Relaxed structures from a DFT study of these cases:
- HfCl4 adsorbed on a full inhibitor layer of bis(dimethylamino)dimethylsilane (bound by SiMe2(NMe2)2 + H* → SiC4H12N* + C2H7N; 3.1 per nm²) on amorphous Ta2O5 with 4.7 OH per nm²
- the reaction O-H* + HfCl4 → O-HfCl3* + HCl at a full inhibitor layer of bis(dimethylamino)dimethylsilane (bound by SiMe2(NMe2)2 + H* → SiC4H12N* + C2H7N; 3.1 per nm²) on amorphous Ta2O5 with 4.7 OH per nm²
- the reaction O-[C4H12NSi]* + HfCl4 → O-HfCl3* + [C4H12NSi]Cl at a full inhibitor layer of bis(dimethylamino)dimethylsilane (bound by SiMe2(NMe2)2 + H* → SiC4H12N* + C2H7N; 3.1 per nm²) on amorphous Ta2O5 with 4.7 OH per nm²
- the reaction O-H* + HfCl4 → O-HfCl3* + HCl at a full inhibitor layer of bis(dimethylamino)dimethylsilane (bound by SiMe2(NMe2)2 + H* → SiC4H12N* + C2H7N; 3.1 per nm²), less one molecule per cell, on amorphous Ta2O5 with 4.7 OH per nm²
- the reaction O-[C4H12NSi]* + HfCl4 → O-HfCl3* + [C4H12NSi]Cl at a full inhibitor layer of bis(dimethylamino)dimethylsilane (bound by SiMe2(NMe2)2 + H* → SiC4H12N* + C2H7N; 3.1 per nm²), less one molecule per cell, on amorphous Ta2O5 with 4.7 OH per nm²

They can include metastable forms and reference structures, such as a clean host or a free molecule. Learned potentials proposed many of the starting structures, and made any amorphous part.

A slab (C12H45N3O66Si3Ta24), relaxed in r2SCAN+rVV10 with the first 49 atoms held:
153
Lattice="11.1278 0 0 -0.443 11.4116 0 0 0 30" pbc="T T F"
H 3.724 9.519 6
H 2.882 7.387 6.176
O 2.842 9.295 6.318
O 2.924 6.495 6.567
H 0.595 9.244 6.573
H 1.854 0.684 7.546
O 0.745 9.534 7.479
H 6.773 5.905 7.679
O 9.882 7.999 7.74
O 7.698 6.181 7.752
O 4.599 10.291 7.785
O 2.536 0.328 8.125
O 4.84 5.154 8.054
Ta 2.679 9.712 8.248
Ta 3.183 6.081 8.387
O 7.596 0.341 8.471
O 9.711 10.951 8.577
H 5.228 4.593 8.747
O 1.61 5.16 8.701
O 10.525 2.332 8.774
O 10.202 5.142 8.752
Ta 9.133 6.652 8.841
O 3.209 7.957 8.753
Ta 5.841 0.005 9.033
O 1.934 2.64 8.963
Ta 10.502 9.309 9.037
O 4.866 1.625 9.154
Ta 9.224 1.087 9.33
Ta 0.371 3.85 9.551
O 7.918 2.576 9.663
O 1.227 9.525 9.707
Ta 3.028 1.444 9.814
O 8.508 8.423 9.819
O 3.427 10.754 9.916
O -0.254 7.551 10.129
O 3.652 5.793 10.381
O 8.093 5.995 10.474
O 5.946 4.169 10.618
O 5.814 10.594 10.649
Ta 7.89 4.029 10.814
O 9.86 3.814 10.904
O 9.649 0.663 11.041
O 5.704 8.032 10.97
O 10.435 9.963 11.014
O 1.763 1.004 11.234
O 3.557 2.826 11.165
O 1.224 3.877 11.188
Ta 7.494 7.897 11.373
O 2.809 8.551 11.393
Ta 4.327 4.616 11.553
Ta 0.806 8.435 11.552
Ta 4.375 9.501 11.611
Ta -0.215 11.41 12.214
O -0.043 2.024 12.54
O 1.291 6.79 12.456
O 7.709 9.399 12.474
O 3.785 11.169 12.534
O 8.006 3.53 12.591
Ta 1.95 2.714 12.71
O 10.247 8.08 12.732
O 1.006 9.996 12.711
O 5.368 5.552 12.861
Ta 10.051 3.592 12.973
O 2.923 4.606 12.96
O 9.985 5.433 12.983
O 7.709 6.821 12.989
O 4.774 8.919 13.358
O 3.559 2.269 13.672
O 9.699 11.105 13.686
O 1.608 0.871 13.783
O 0.783 3.901 13.829
Ta 1.766 5.856 14.045
Ta 3.457 0.353 14.085
Ta 9.65 7.001 14.093
Ta 8.185 10.178 14.175
O 6.725 11.349 14.192
Ta 6.504 5.935 14.308
O 3.021 7.085 14.572
O 9.416 3.135 14.737
O 8.656 8.475 14.936
O 0.145 6.637 14.956
O 2.893 10.044 15
O 8.325 5.658 15.145
O 6.265 4.234 15.171
Ta 4.142 8.618 15.218
O 5.648 7.159 15.314
O 4.794 0.8 15.46
Ta 7.966 3.66 15.817
O 2.211 4.879 15.802
H 1.765 4.029 15.865
H -0.055 11.261 15.94
Ta 6.463 0.182 16.047
O 5.485 9.745 15.961
H -0.133 9.509 16.115
O 7.354 1.971 16.225
O 8.061 10.771 16.197
C -0.262 10.454 16.649
H 2.934 5.308 17.043
O 3.528 8.116 17.022
H 7.466 8.389 17.108
H 5.263 6.176 17.336
H 0.663 6.852 17.278
H 0.512 10.502 17.422
Si 9.181 10.679 17.421
H 5.026 4.422 17.478
O 8.418 4.236 17.579
H 3.453 1.595 17.708
H 9.96 1.679 17.675
H 8.679 5.158 17.692
C 4.823 5.387 17.944
H 8.699 7.374 17.88
O 6.209 0.201 17.956
N 3.354 5.583 18.012
C 7.998 8.215 18.041
H 2.754 11.316 18.106
C 1.013 7.321 18.202
H 0.631 8.343 18.209
Si 2.859 7.349 18.253
C 9.649 0.879 18.353
C 3.499 0.869 18.525
N 8.683 9.41 18.484
H 8.664 1.14 18.744
H 3.087 3.63 18.757
H 7.269 7.898 18.801
H 6.173 3.03 18.95
H 1.658 4.677 18.88
H 5.245 5.405 18.948
C 2.742 4.641 18.975
H 0.58 6.8 19.059
Si 5.246 0.726 19.162
H 10.363 0.865 19.18
H 2.768 1.158 19.283
C 5.917 2.361 19.773
H 10.032 8.433 19.802
C 9.294 9.248 19.785
H 6.68 10.165 19.795
C 3.577 7.857 19.88
H 3.591 8.951 19.941
H 3.033 4.903 19.993
H 4.618 7.538 19.97
H 9.799 10.165 20.097
H 6.837 2.194 20.341
H 5.214 2.876 20.433
N 4.844 10.951 20.421
H 8.537 9.013 20.545
H 3.018 7.464 20.731
C 6.107 10.301 20.713
H 5.929 9.315 21.163
H 3.538 0.226 21.359
H 6.723 10.875 21.425
C 4.043 11.156 21.609
H 3.809 10.194 22.084
H 4.994 0.366 22.364

A slab (C12Cl4H45HfN3O66Si3Ta24), relaxed in r2SCAN+rVV10 with the first 49 atoms held:
158
Lattice="11.1278 0 0 -0.443 11.4116 0 0 0 30" pbc="T T F"
H 3.724 9.519 6
H 2.882 7.387 6.176
O 2.842 9.295 6.318
O 2.924 6.495 6.567
H 0.595 9.244 6.573
H 1.854 0.684 7.546
O 0.745 9.534 7.479
H 6.773 5.905 7.679
O 9.882 7.999 7.74
O 7.698 6.181 7.752
O 4.599 10.291 7.785
O 2.536 0.328 8.125
O 4.84 5.154 8.054
Ta 2.679 9.712 8.248
Ta 3.183 6.081 8.387
O 7.596 0.341 8.471
O 9.711 10.951 8.577
H 5.228 4.593 8.747
O 1.61 5.16 8.701
O 10.525 2.332 8.774
O 10.202 5.142 8.752
Ta 9.133 6.652 8.841
O 3.209 7.957 8.753
Ta 5.841 0.005 9.033
O 1.934 2.64 8.963
Ta 10.502 9.309 9.037
O 4.866 1.625 9.154
Ta 9.224 1.087 9.33
Ta 0.371 3.85 9.551
O 7.918 2.576 9.663
O 1.227 9.525 9.707
Ta 3.028 1.444 9.814
O 8.508 8.423 9.819
O 3.427 10.754 9.916
O -0.254 7.551 10.129
O 3.652 5.793 10.381
O 8.093 5.995 10.474
O 5.946 4.169 10.618
O 5.814 10.594 10.649
Ta 7.89 4.029 10.814
O 9.86 3.814 10.904
O 9.649 0.663 11.041
O 5.704 8.032 10.97
O 10.435 9.963 11.014
O 1.763 1.004 11.234
O 3.557 2.826 11.165
O 1.224 3.877 11.188
Ta 7.494 7.897 11.373
O 2.809 8.551 11.393
Ta 4.339 4.61 11.542
Ta 0.812 8.451 11.554
Ta 4.383 9.503 11.619
Ta 0.206 0.002 12.23
O -0.053 2.022 12.541
O 1.238 6.829 12.532
O 7.703 9.386 12.466
O 3.787 11.175 12.53
O 8.01 3.562 12.598
Ta 1.946 2.689 12.709
O 0.983 9.988 12.728
O 10.215 8.104 12.751
O 5.38 5.523 12.865
Ta 10.061 3.605 12.981
O 2.947 4.607 12.974
O 10.034 5.454 13.013
O 7.709 6.791 12.983
O 4.8 8.927 13.352
O 3.55 2.272 13.675
O 9.652 11.121 13.67
O 1.608 0.861 13.773
O 0.8 3.888 13.818
Ta 1.843 5.821 14.032
Ta 9.52 7.033 14.041
Ta 3.472 0.349 14.092
Ta 8.127 10.198 14.192
O 6.656 11.3 14.193
Ta 6.491 5.895 14.339
O 3.095 7.046 14.512
O 9.435 3.154 14.733
O 8.524 8.441 14.916
O 2.9 10.03 14.972
O 8.324 5.633 15.12
O 0.091 6.693 15.05
Ta 4.164 8.623 15.23
O 6.251 4.242 15.255
O 5.654 7.147 15.319
O 4.807 0.789 15.447
H -0.04 9.944 15.462
Ta 7.989 3.654 15.85
O 1.993 5.027 15.861
H 1.402 4.283 16.02
H 0.083 6.445 16
O 5.488 9.731 16.005
Ta 6.457 0.195 16.128
O 7.375 1.928 16.149
H 10.667 1.593 16.241
O 8.098 10.792 16.183
C -0.313 9.798 16.51
H 4.673 5.55 16.655
H 10.587 8.743 16.67
O 3.462 8.082 16.959
H 0.584 10.022 17.098
Si 9.451 10.879 17.184
C 10.473 1.227 17.253
H 4.112 3.988 17.263
C 4.415 4.994 17.548
H 2.51 5.602 17.515
H 2.98 0.97 17.63
O 8.464 4.135 17.564
H 9.698 1.842 17.714
H 2.755 10.632 17.691
H 0.26 1.322 17.841
H 8.141 8.579 17.911
O 6.009 0.301 17.969
Cl 10.9 5.814 18.083
H 5.267 4.959 18.227
N 3.279 5.685 18.212
C 3.193 0.128 18.298
H 6.054 7.228 18.33
Si 3.615 7.499 18.451
N 8.987 10.321 18.739
C 8.649 8.906 18.823
H 2.367 0.073 19.013
H 9.536 8.273 18.967
Si 4.835 0.439 19.125
C 5.342 7.598 19.069
H 4.997 2.927 19.181
H 2.645 3.954 19.227
H 1.302 7.799 19.229
H 5.556 8.654 19.245
Hf 9.377 4.254 19.322
C 2.882 4.989 19.457
C 2.289 8.114 19.573
H 2.322 9.203 19.57
H 7.977 8.723 19.665
H 10.355 0.432 19.863
C 4.786 2.132 19.894
H 2.001 5.462 19.877
C 9.686 10.78 19.928
Cl 8.106 2.379 20.022
H 5.504 7.064 20.009
H 6.802 10.692 19.96
H 10.624 10.225 20.099
H 3.711 5.02 20.164
H 3.788 2.295 20.31
Cl 0.183 3.268 20.304
N 4.733 10.676 20.347
H 2.422 7.782 20.604
H 5.509 2.221 20.704
Cl 8.394 5.88 20.668
C 6.116 10.589 20.802
H 9.057 10.633 20.813
H 2.779 10.751 21.148
H 6.293 9.618 21.282
C 3.813 10.615 21.472
H 6.361 11.37 21.538
H 3.88 9.639 21.967
H 4.031 11.383 22.23

A slab (C12Cl3H44HfN3O66Si3Ta24), relaxed in r2SCAN+rVV10 with the first 49 atoms held:
156
Lattice="11.1278 0 0 -0.443 11.4116 0 0 0 30" pbc="T T F"
H 3.724 9.519 6
H 2.882 7.387 6.176
O 2.842 9.295 6.318
O 2.924 6.495 6.567
H 0.595 9.244 6.573
H 1.854 0.684 7.546
O 0.745 9.534 7.479
H 6.773 5.905 7.679
O 9.882 7.999 7.74
O 7.698 6.181 7.752
O 4.599 10.291 7.785
O 2.536 0.328 8.125
O 4.84 5.154 8.054
Ta 2.679 9.712 8.248
Ta 3.183 6.081 8.387
O 7.596 0.341 8.471
O 9.711 10.951 8.577
H 5.228 4.593 8.747
O 1.61 5.16 8.701
O 10.525 2.332 8.774
O 10.202 5.142 8.752
Ta 9.133 6.652 8.841
O 3.209 7.957 8.753
Ta 5.841 0.005 9.033
O 1.934 2.64 8.963
Ta 10.502 9.309 9.037
O 4.866 1.625 9.154
Ta 9.224 1.087 9.33
Ta 0.371 3.85 9.551
O 7.918 2.576 9.663
O 1.227 9.525 9.707
Ta 3.028 1.444 9.814
O 8.508 8.423 9.819
O 3.427 10.754 9.916
O -0.254 7.551 10.129
O 3.652 5.793 10.381
O 8.093 5.995 10.474
O 5.946 4.169 10.618
O 5.814 10.594 10.649
Ta 7.89 4.029 10.814
O 9.86 3.814 10.904
O 9.649 0.663 11.041
O 5.704 8.032 10.97
O 10.435 9.963 11.014
O 1.763 1.004 11.234
O 3.557 2.826 11.165
O 1.224 3.877 11.188
Ta 7.494 7.897 11.373
O 2.809 8.551 11.393
Ta 0.812 8.467 11.538
Ta 4.331 4.618 11.554
Ta 4.386 9.494 11.624
Ta 0.22 0.013 12.217
O 1.297 6.781 12.428
O 7.738 9.396 12.449
O -0.033 2.035 12.547
O 3.792 11.168 12.535
O 8.017 3.539 12.594
Ta 1.969 2.706 12.72
O 1.01 10.01 12.705
O 5.372 5.572 12.842
O 10.28 8.089 12.761
Ta 10.065 3.607 12.964
O 2.935 4.591 12.98
O 10.011 5.446 12.968
O 7.726 6.814 12.98
O 4.781 8.902 13.355
O 3.574 2.255 13.671
O 9.694 11.117 13.679
O 1.612 0.87 13.785
O 0.804 3.907 13.858
Ta 1.733 5.87 13.981
Ta 3.463 0.333 14.091
Ta 9.647 7.001 14.099
Ta 8.187 10.158 14.175
O 6.683 11.246 14.183
Ta 6.51 5.94 14.297
O 3.037 7.022 14.539
O 9.421 3.145 14.721
O 0.154 6.624 14.941
O 8.603 8.441 14.927
O 2.884 10.013 14.97
O 6.244 4.219 15.122
O 8.322 5.63 15.132
Ta 4.117 8.578 15.235
O 5.643 7.141 15.313
O 4.787 0.753 15.478
H 0.031 10 15.506
Ta 7.929 3.627 15.762
O 2.117 4.902 15.947
O 5.471 9.696 15.997
Ta 6.455 0.121 16.063
O 7.332 1.921 16.068
H 10.749 1.568 16.182
H 1.47 4.218 16.152
O 8.139 10.8 16.162
C -0.257 9.832 16.547
H 10.666 8.767 16.673
H 2.445 5.329 16.835
H 4.93 5.676 16.971
O 3.461 8.074 16.964
H 0.631 10.063 17.147
C 10.519 1.25 17.204
Si 9.472 10.905 17.161
H 4.323 4.075 17.397
H 9.756 1.911 17.617
O 8.278 4.074 17.587
H 0.298 1.349 17.806
C 4.503 5.085 17.779
H 3.61 1.73 17.879
H 7.566 9.019 17.927
O 6.238 0.226 17.955
Cl 10.764 6.051 18.137
N 3.235 5.693 18.223
H 3.185 0.134 18.482
Si 3.411 7.45 18.458
H 5.227 5.027 18.601
H 8.98 8.258 18.691
N 8.947 10.389 18.724
C 3.649 1.085 18.761
H 6.342 3.082 18.822
H 5.859 7.471 18.76
H 1.055 8.145 18.83
C 8.272 9.099 18.755
H 2.417 3.91 18.992
Hf 9.169 4.709 19.127
Si 5.428 0.827 19.252
C 2.684 4.915 19.336
C 5 7.821 19.333
C 1.985 8.184 19.392
H 3.047 1.545 19.548
H 5.102 8.904 19.453
H 2.23 9.237 19.555
C 6.306 2.419 19.686
H 1.787 5.387 19.729
H 7.713 8.984 19.687
H 10.825 0.088 19.786
C 9.872 10.536 19.835
H 10.635 9.742 19.861
H 7.334 2.179 19.981
H 3.412 4.802 20.152
Cl 10.275 3.06 20.342
H 5.046 7.361 20.325
H 1.822 7.734 20.373
H 5.828 2.947 20.514
Cl 7.767 5.917 20.525
H 7.15 11.103 20.461
N 5.059 11.143 20.57
H 9.332 10.497 20.789
H 3.001 11.025 20.958
C 6.351 10.872 21.17
H 6.438 9.811 21.436
C 3.954 10.778 21.425
H 3.958 9.698 21.627
H 6.956 0.046 22.088
H 3.997 11.292 22.397

A slab (C12Cl4H45HfN3O66Si3Ta24), relaxed in r2SCAN+rVV10 with the first 49 atoms held:
158
Lattice="11.1278 0 0 -0.443 11.4116 0 0 0 30" pbc="T T F"
H 3.724 9.519 6
H 2.882 7.387 6.176
O 2.842 9.295 6.318
O 2.924 6.495 6.567
H 0.595 9.244 6.573
H 1.854 0.684 7.546
O 0.745 9.534 7.479
H 6.773 5.905 7.679
O 9.882 7.999 7.74
O 7.698 6.181 7.752
O 4.599 10.291 7.785
O 2.536 0.328 8.125
O 4.84 5.154 8.054
Ta 2.679 9.712 8.248
Ta 3.183 6.081 8.387
O 7.596 0.341 8.471
O 9.711 10.951 8.577
H 5.228 4.593 8.747
O 1.61 5.16 8.701
O 10.525 2.332 8.774
O 10.202 5.142 8.752
Ta 9.133 6.652 8.841
O 3.209 7.957 8.753
Ta 5.841 0.005 9.033
O 1.934 2.64 8.963
Ta 10.502 9.309 9.037
O 4.866 1.625 9.154
Ta 9.224 1.087 9.33
Ta 0.371 3.85 9.551
O 7.918 2.576 9.663
O 1.227 9.525 9.707
Ta 3.028 1.444 9.814
O 8.508 8.423 9.819
O 3.427 10.754 9.916
O -0.254 7.551 10.129
O 3.652 5.793 10.381
O 8.093 5.995 10.474
O 5.946 4.169 10.618
O 5.814 10.594 10.649
Ta 7.89 4.029 10.814
O 9.86 3.814 10.904
O 9.649 0.663 11.041
O 5.704 8.032 10.97
O 10.435 9.963 11.014
O 1.763 1.004 11.234
O 3.557 2.826 11.165
O 1.224 3.877 11.188
Ta 7.494 7.897 11.373
O 2.809 8.551 11.393
Ta 4.34 4.62 11.543
Ta 0.819 8.476 11.531
Ta 4.381 9.504 11.661
Ta 0.226 0.016 12.213
O 1.31 6.758 12.39
O 7.768 9.405 12.437
O 3.792 11.228 12.548
O -0.049 2.038 12.552
O 8.01 3.532 12.596
Ta 1.942 2.716 12.704
O 1.022 10.015 12.692
O 10.321 8.095 12.795
O 2.918 4.611 12.9
O 9.993 5.457 12.922
O 5.367 5.558 12.869
Ta 10.051 3.609 12.99
O 7.722 6.832 12.982
O 4.708 8.952 13.4
O 9.729 11.106 13.7
O 1.62 0.876 13.754
O 3.501 2.35 13.802
O 0.813 3.927 13.833
Ta 1.75 5.878 13.938
Ta 3.47 0.367 14.117
Ta 9.666 6.966 14.091
Ta 8.226 10.123 14.163
O 6.695 11.178 14.183
Ta 6.475 6.001 14.322
O 2.942 7.116 14.571
O 9.455 3.229 14.749
O 0.167 6.515 14.946
O 8.625 8.424 14.931
O 2.838 10.083 15.032
H 3.31 3.81 15.068
O 8.31 5.67 15.105
O 6.185 4.371 15.268
O 5.593 7.248 15.279
Ta 4.051 8.621 15.357
O 4.787 0.818 15.489
O 2.883 4.578 15.508
H 0.023 10.064 15.709
Ta 7.934 3.712 15.797
O 7.32 1.99 15.879
Ta 6.483 0.184 16.016
H 3.578 5.022 16.011
O 5.366 9.789 16.096
H 10.826 1.505 16.21
O 8.152 10.789 16.161
H 10.498 8.734 16.662
C -0.337 9.781 16.704
O 3.425 8.015 17.058
C 10.545 1.241 17.235
Si 9.418 10.938 17.202
H 1.575 5.315 17.294
H 2.737 0.091 17.384
H 2.883 2.969 17.378
H 0.525 9.869 17.369
H 4.62 2.698 17.457
H 5.578 6.646 17.468
H 0.636 6.792 17.466
H 9.854 1.994 17.607
O 8.349 4.102 17.564
O 6.654 0.37 17.893
H 0.318 1.282 17.856
C 1.393 6.168 17.947
C 3.736 2.91 18.062
H 7.954 8.654 18.105
H 3.761 10.824 18.1
H 5.855 5.122 18.339
C 2.814 11.312 18.327
H 8.293 3.522 18.357
C 5.53 6.167 18.443
Si 2.887 7.198 18.394
H 3.849 3.888 18.534
H 9.621 8.47 18.712
H 0.949 5.783 18.871
C 8.657 8.955 18.881
N 8.829 10.448 18.87
H 2.214 10.617 18.907
N 4.191 6.238 18.991
H 6.256 6.67 19.097
Si 3.418 1.508 19.208
H 1.315 8.804 19.419
H -0.234 10.39 19.431
H 1.754 3.767 19.648
Cl 5.544 9.385 19.69
Hf 6.857 11.384 19.701
C 2.219 8.291 19.756
C 9.945 10.777 19.814
H 10.462 0.443 19.934
Cl 8.392 2.187 19.916
H 8.272 8.641 19.851
H 2.934 9.015 20.141
N 2.101 1.786 20.25
C 4.157 5.778 20.369
C 1.534 3.104 20.483
H 4.586 4.771 20.453
Cl 5.134 1.333 20.559
H 0.444 3.028 20.577
H 1.912 7.649 20.586
H 3.135 5.729 20.746
H 9.745 10.325 20.784
H 4.735 6.438 21.031
H 1.757 11.277 21.119
C 1.866 0.876 21.364
H 1.921 3.561 21.403
H 0.8 0.838 21.605
Cl 7.447 10.97 22.008
H 2.402 1.196 22.266

A slab (C8Cl3H33HfN2O66Si2Ta24), relaxed in r2SCAN+rVV10 with the first 49 atoms held:
139
Lattice="11.1278 0 0 -0.443 11.4116 0 0 0 30" pbc="T T F"
H 3.724 9.519 6
H 2.882 7.387 6.176
O 2.842 9.295 6.318
O 2.924 6.495 6.567
H 0.595 9.244 6.573
H 1.854 0.684 7.546
O 0.745 9.534 7.479
H 6.773 5.905 7.679
O 9.882 7.999 7.74
O 7.698 6.181 7.752
O 4.599 10.291 7.785
O 2.536 0.328 8.125
O 4.84 5.154 8.054
Ta 2.679 9.712 8.248
Ta 3.183 6.081 8.387
O 7.596 0.341 8.471
O 9.711 10.951 8.577
H 5.228 4.593 8.747
O 1.61 5.16 8.701
O 10.525 2.332 8.774
O 10.202 5.142 8.752
Ta 9.133 6.652 8.841
O 3.209 7.957 8.753
Ta 5.841 0.005 9.033
O 1.934 2.64 8.963
Ta 10.502 9.309 9.037
O 4.866 1.625 9.154
Ta 9.224 1.087 9.33
Ta 0.371 3.85 9.551
O 7.918 2.576 9.663
O 1.227 9.525 9.707
Ta 3.028 1.444 9.814
O 8.508 8.423 9.819
O 3.427 10.754 9.916
O -0.254 7.551 10.129
O 3.652 5.793 10.381
O 8.093 5.995 10.474
O 5.946 4.169 10.618
O 5.814 10.594 10.649
Ta 7.89 4.029 10.814
O 9.86 3.814 10.904
O 9.649 0.663 11.041
O 5.704 8.032 10.97
O 10.435 9.963 11.014
O 1.763 1.004 11.234
O 3.557 2.826 11.165
O 1.224 3.877 11.188
Ta 7.494 7.897 11.373
O 2.809 8.551 11.393
Ta 4.328 4.616 11.554
Ta 0.807 8.428 11.555
Ta 4.374 9.504 11.616
Ta 0.237 0 12.202
O 1.28 6.783 12.446
O 7.722 9.421 12.438
O -0.046 2.028 12.545
O 3.773 11.176 12.536
O 8.008 3.528 12.591
Ta 1.947 2.727 12.712
O 10.246 8.096 12.748
O 1.013 10 12.707
O 5.367 5.555 12.865
Ta 10.052 3.599 12.977
O 2.92 4.612 12.954
O 9.98 5.445 12.974
O 7.705 6.836 12.99
O 4.785 8.946 13.369
O 3.559 2.276 13.669
O 9.724 11.091 13.69
O 1.603 0.876 13.792
O 0.787 3.912 13.834
Ta 3.446 0.363 14.087
Ta 1.779 5.87 14.056
Ta 9.657 6.994 14.096
Ta 8.204 10.156 14.143
O 6.71 11.316 14.166
Ta 6.491 5.955 14.315
O 3.019 7.139 14.52
O 9.42 3.164 14.738
O 8.627 8.474 14.93
O 0.151 6.632 14.959
O 2.888 10.06 15.017
O 8.324 5.67 15.129
O 6.253 4.284 15.216
Ta 4.137 8.632 15.231
O 5.641 7.189 15.317
O 4.769 0.824 15.485
H -0.029 9.985 15.746
Ta 7.978 3.71 15.83
O 2.309 4.927 15.782
H 1.911 4.055 15.869
Ta 6.463 0.213 15.968
O 5.472 9.782 15.995
O 7.345 2.001 16.143
O 8.159 10.852 16.12
H 11.029 1.363 16.157
C -0.35 9.796 16.777
H 10.538 8.737 16.851
H 3.333 5.284 17.01
O 3.524 8.057 17.008
C 10.608 1.243 17.162
Si 9.397 10.97 17.186
H 9.928 2.069 17.346
H 0.523 10.004 17.401
H 5.608 6.171 17.474
O 8.423 4.235 17.585
H 0.79 6.643 17.57
H 5.452 4.409 17.701
O 6.545 0.162 17.919
H 0.298 1.314 17.884
H 7.171 9.243 17.918
N 3.673 5.498 17.994
C 5.153 5.386 18.075
H 8.739 8.46 18.199
Si 3.066 7.23 18.298
H 8.52 3.68 18.375
C 1.234 7.066 18.476
H 3.477 3.49 18.605
H 1.965 4.434 18.625
H 0.806 8.058 18.626
C 8.015 9.174 18.604
C 3.031 4.456 18.837
N 8.646 10.522 18.787
H 5.462 5.477 19.116
H 0.951 6.454 19.335
Hf 7.31 0.566 19.589
H 7.672 8.808 19.571
H 10.391 9.575 19.57
H 4.979 7.971 19.673
C 3.912 7.814 19.836
C 9.709 10.394 19.818
H 3.2 4.672 19.892
H 10.273 11.323 19.894
Cl 9.072 2.167 19.962
H 3.493 8.779 20.132
Cl 5.655 2.189 20.18
H 3.786 7.133 20.68
H 9.259 10.178 20.789
Cl 6.411 10.42 21.295
